Relaxed crystal structures

CoBeSi (P4/nmm), relaxed in r2SCAN:
{"group": "P4/nmm", "origin": 2, "cell": {"a": 3.551, "c": 5.212}, "sites": [["Co", "2a", 0.75, 0.25, 0], ["Be", "2c", 0.25, 0.25, 0.7284], ["Si", "2c", 0.25, 0.25, 0.2808]]}

MoBeSi (P4/nmm), relaxed in r2SCAN:
{"group": "P4/nmm", "origin": 2, "cell": {"a": 3.091, "c": 8.139}, "sites": [["Mo", "2c", 0.25, 0.25, 0.2586], ["Be", "2a", 0.75, 0.25, 0], ["Si", "2c", 0.25, 0.25, 0.5827]]}

MoBeSi (P4/nmm), relaxed in r2SCAN:
{"group": "P4/nmm", "origin": 2, "cell": {"a": 3.441, "c": 6.164}, "sites": [["Mo", "2c", 0.25, 0.25, 0.6751], ["Be", "2a", 0.75, 0.25, 0], ["Si", "2c", 0.25, 0.25, 0.2532]]}

ScSiS (P4/nmm), relaxed in PBEsol:
{"group": "P4/nmm", "origin": 2, "cell": {"a": 3.496, "c": 8.211}, "sites": [["Sc", "2c", 0.25, 0.25, 0.2896], ["Si", "2a", 0.75, 0.25, 0], ["S", "2c", 0.25, 0.25, 0.6223]]}
